Relaxed surfaces of WP (I41md)

Miller indices refer to the conventional cell with roughly a = 3.2 Å, c = 33.5 Å. A slab's termination, or an adsorbate's site, needn't be the most stable one. Unless it was free, the lattice is the bulk crystal's, which may come from another functional.

A (116) slab (30 P and 30 W atoms), relaxed in r2SCAN with the first 12 atoms held:
60
Lattice="4.5467 0 0 0 18.1053 0 0 0 23.5273" pbc="T T F"
W 1.137 0.462 11.598
W 0 3.477 11.597
W 3.41 6.457 11.582
W 0 9.515 11.598
W 1.137 12.53 11.597
W 2.273 15.51 11.582
P 3.41 1.317 11.946
P 2.273 4.323 11.941
P 1.137 7.348 11.944
P 2.273 10.369 11.946
P 3.41 13.375 11.941
P 0 16.401 11.944
P 2.306 6.13 7.347
P 3.377 15.182 7.347
P 4.503 0.052 7.418
P 3.442 3.098 7.449
P 1.18 9.105 7.418
P 2.242 12.151 7.449
W 1.172 2.179 7.587
W 0.025 5.298 7.586
W 3.459 8.246 7.577
W 4.512 11.231 7.587
W 1.111 14.35 7.586
W 2.224 17.299 7.577
W 3.388 1.284 9.474
W 2.249 4.38 9.5
W 1.17 7.355 9.461
W 2.295 10.337 9.474
W 3.435 13.433 9.5
W 4.514 16.408 9.461
P 1.142 2.197 9.866
P 4.545 5.202 9.858
P 3.419 8.21 9.867
P 4.541 11.25 9.866
P 1.138 14.255 9.858
P 2.264 17.263 9.867
W 2.287 2.636 13.727
W 1.094 5.602 13.713
W 2.233 8.655 13.729
W 3.397 11.688 13.727
W 0.043 14.654 13.713
W 3.45 17.708 13.729
P 1.169 0.46 14.058
P 4.545 3.451 14.062
P 3.372 6.48 14.055
P 4.514 9.513 14.058
P 1.138 12.504 14.062
P 2.312 15.532 14.055
W 4.472 1.709 15.666
W 3.351 4.722 15.662
W 0.047 7.742 15.652
W 1.212 10.762 15.666
W 2.332 13.775 15.662
W 1.09 16.795 15.652
P 2.274 8.618 16.24
P 3.41 17.671 16.24
P 2.249 2.589 16.253
P 1.035 5.586 16.262
P 3.434 11.642 16.253
P 0.102 14.639 16.262

A (001) slab (6 P and 6 W atoms), relaxed in r2SCAN with the first 4 atoms held:
12
Lattice="3.215 0 0 0 3.215 0 0 0 29.6418" pbc="T T F"
W 1.607 0 12.963
P 0 1.607 13.886
W 1.607 1.607 15.756
P 0 0 16.669
W 0 1.607 7.698
P 1.607 0 8.251
W 1.607 1.607 10.158
P 0 0 11.108
W 1.607 0 18.509
P 0 1.607 19.459
W 0 0 21.266
P 1.607 1.607 22.35

A (114) slab (30 P and 30 W atoms), relaxed in r2SCAN with the first 22 atoms held:
60
Lattice="4.5467 0 0 2.2733 17.377 0 0 0 25.5977" pbc="T T F"
P 3.41 8.697 10.913
W 2.273 4.812 11.037
P 4.547 5.694 11.276
W 3.41 1.82 11.404
P 1.137 2.71 11.645
W 2.273 16.16 11.758
P 4.547 17.088 12.01
W 5.683 13.204 12.134
P 3.41 14.085 12.373
W 4.547 10.211 12.501
P 2.273 11.101 12.742
W 3.41 7.174 12.855
P 1.137 8.103 13.107
W 4.547 4.218 13.232
P 2.273 5.099 13.47
W 1.137 1.225 13.598
P 3.41 2.116 13.839
W 4.547 15.565 13.952
P 2.273 16.494 14.204
W 3.41 12.609 14.329
P 5.683 13.49 14.568
W 2.273 9.616 14.695
P 2.109 0.845 7.542
P 3.445 15.165 7.548
W 6.688 17.134 7.614
W 5.711 14.516 7.938
P 2.228 12.254 8.082
W 4.486 11.335 8.321
P 5.738 9.251 8.378
W 3.471 8.435 8.646
P 2.289 6.318 8.676
W 4.555 5.547 9.009
P 3.449 3.348 9.209
W 1.184 2.368 9.276
W 4.495 16.707 9.541
P 4.534 0.328 9.831
W 3.442 13.818 9.944
P 5.701 14.673 10.21
W 2.295 10.745 10.29
W 1.163 7.791 10.635
P 4.544 11.708 10.57
P 4.549 10.5 14.937
W 1.092 6.572 15.074
P 3.372 7.486 15.309
W 2.274 3.635 15.439
P 4.533 4.485 15.679
W 3.426 0.575 15.783
P 1.144 1.526 16.002
W 2.347 14.978 16.08
W 5.768 11.952 16.377
P 4.642 15.718 16.616
W 4.601 8.941 16.732
P 3.45 12.894 16.838
W 3.34 5.933 17.111
P 2.283 9.889 17.2
W 4.437 2.921 17.461
P 1.025 6.868 17.606
W 3.342 17.374 17.698
P 2.226 3.878 17.948
P 3.373 0.82 18.284

A (110) slab (30 P and 30 W atoms), relaxed in r2SCAN:
60
Lattice="4.5467 0 0 -2.2733 16.7717 0 0 0 27.2434" pbc="T T F"
P 2.118 0.81 7.329
W 2.141 16.615 7.719
P -1.147 14.674 8.183
P 3.389 3.672 8.42
W 1.158 2.653 8.656
W 1.128 14.126 8.752
P 2.284 12.069 9.405
P 0.008 6.556 9.488
P -0.045 0.913 9.743
W 2.332 5.492 9.704
W -0.076 16.681 9.678
W -0.003 11.324 9.858
P 1.215 9.335 10.433
W -1.076 8.421 10.746
W 3.351 2.815 10.781
P 1.099 3.742 10.768
W -1.095 14.055 10.85
P 1.165 14.934 10.886
W -0.002 5.66 11.842
P 2.29 6.587 11.8
W 2.312 11.202 11.907
P 2.281 0.925 11.965
P 0.025 12.199 11.979
W -2.252 16.76 12.025
W 1.173 8.442 12.963
P -1.101 9.349 12.955
W 1.137 2.8 13.05
P 3.413 3.75 13.055
W 1.166 14.06 13.148
P -1.106 14.934 13.131
W 2.303 5.674 14.095
P 0.03 6.548 14.112
W 0.001 11.186 14.193
P 2.277 12.136 14.188
W 2.309 0.057 14.28
P 0.036 0.963 14.288
W -1.115 8.374 15.219
W 3.449 2.816 15.336
P 1.161 3.813 15.264
P 1.145 9.311 15.278
W -1.139 14.046 15.402
P 1.153 14.973 15.443
W 0.041 5.669 16.393
P 2.301 6.548 16.357
W 0.061 0.036 16.498
W 2.214 11.201 16.463
P -0.038 12.128 16.475
P 2.352 0.949 16.811
W 1.134 2.938 17.385
P -1.182 9.298 17.5
W 1.195 13.878 17.54
W 1.06 8.295 17.566
P 3.421 3.683 17.839
P -1.129 14.942 17.755
W 2.264 5.74 18.491
W 0.021 11.039 18.587
P 2.252 12.058 18.824
P -0.011 6.288 19.06
W 3.278 8.229 19.525
P 0.981 9.196 19.915

A (118) slab (36 P and 36 W atoms), relaxed in r2SCAN with the first 28 atoms held:
72
Lattice="4.5467 0 0 2.2733 19.0782 0 0 0 26.4987" pbc="T T F"
W 1.137 0.304 11.013
P 2.273 17.221 11.135
W 2.273 3.341 11.367
P 3.41 1.15 11.472
W 3.41 6.338 11.699
P 4.547 4.152 11.807
W 4.547 9.301 12.013
P 1.137 7.14 12.134
W 3.41 12.338 12.366
P 2.273 10.147 12.471
W 2.273 15.335 12.698
P 5.683 13.149 12.806
W 5.683 18.299 13.012
P 4.547 16.137 13.133
W 4.547 2.257 13.365
P 1.137 0.066 13.47
W 1.137 5.254 13.697
P 2.273 3.068 13.805
W 2.273 8.218 14.011
P 3.41 6.057 14.132
W 5.683 11.255 14.365
P 4.547 9.063 14.47
W 4.547 14.251 14.697
P 3.41 12.066 14.805
W 3.41 17.215 15.01
P 2.273 15.054 15.132
W 2.273 1.174 15.364
P 5.683 18.061 15.469
P 3.151 3.36 7.548
W 2.359 5.588 7.611
P 4.621 6.499 7.62
P 5.674 9.488 7.761
W 3.407 8.646 7.919
W 4.518 11.551 8.233
P 2.25 12.416 8.162
P 5.71 15.405 8.503
W 3.436 14.532 8.571
P 4.615 18.402 8.732
W 2.331 17.527 8.88
W 3.391 1.492 9.112
P 1.14 2.285 9.377
W 4.546 4.508 9.399
W 1.169 7.504 9.729
P 2.237 5.287 9.856
W 2.248 10.458 10.008
P 3.414 8.269 10.162
W 5.674 13.392 10.347
P 4.543 11.245 10.5
W 4.518 16.461 10.71
P 3.427 14.249 10.832
W 3.391 4.19 15.715
P 4.546 2.007 15.792
W 4.576 7.136 16.029
P 1.13 4.965 16.138
W 3.423 10.176 16.384
P 2.299 7.97 16.469
W 2.301 13.159 16.722
P 5.687 10.975 16.811
W 5.766 16.113 16.972
W 0.073 0.1 17.197
P 4.573 13.992 17.161
W 1.218 3.064 17.542
P 3.446 17.085 17.637
P 2.321 0.905 17.878
W 2.318 6.045 17.871
P 3.437 3.874 18.224
W 5.605 9.042 18.186
W 4.383 12.034 18.503
P 4.629 6.832 18.564
W 3.119 14.955 18.647
P 3.363 9.839 18.883
P 2.101 12.857 19.264

A (112) slab (30 P and 30 W atoms), relaxed in r2SCAN with the first 20 atoms held:
60
Lattice="4.5467 0 0 0 16.925 0 0 0 25.3825" pbc="T T F"
W 3.41 2.326 11.13
W 0 10.789 11.13
P 1.137 3.241 11.254
P 2.273 11.703 11.254
W 3.41 7.824 11.875
W 0 16.286 11.875
P 2.273 0.314 12.005
P 1.137 8.777 12.005
W 0 4.941 12.632
W 3.41 13.404 12.632
P 2.273 5.846 12.754
P 1.137 14.308 12.754
W 1.137 2.021 13.383
W 2.273 10.484 13.383
P 3.41 2.935 13.507
P 0 11.398 13.507
W 1.137 7.518 14.128
W 2.273 15.981 14.128
P 0 0.009 14.257
P 3.41 8.472 14.257
P 2.121 0.858 7.424
P 1.289 9.321 7.424
W 3.529 8.258 7.642
W 4.428 16.721 7.642
P 2.228 6.297 7.817
P 1.182 14.759 7.817
W 4.509 5.719 8.293
W 3.447 14.182 8.293
P 3.435 3.532 8.787
P 4.521 11.995 8.787
W 1.182 2.567 8.959
W 2.228 11.03 8.959
W 1.186 8.086 9.608
W 2.224 16.548 9.608
P 4.531 0.636 9.77
P 3.426 9.098 9.77
W 2.244 5.248 10.381
W 1.166 13.71 10.381
P 4.531 6.153 10.531
P 3.425 14.615 10.531
W 2.263 4.674 14.895
W 1.147 13.136 14.895
P 4.524 5.566 15.026
P 3.432 14.029 15.026
W 3.428 1.669 15.634
W 4.529 10.132 15.634
P 1.145 2.649 15.728
P 2.265 11.111 15.728
W 3.322 7.231 16.327
W 0.088 15.694 16.327
P 1.03 8.029 16.77
P 2.38 16.492 16.77
W 4.439 4.233 16.992
W 3.517 12.695 16.992
P 2.219 5.243 17.343
P 1.191 13.705 17.343
W 1.071 1.354 17.606
W 2.339 9.817 17.606
P 3.374 2.256 18.075
P 0.036 10.719 18.075
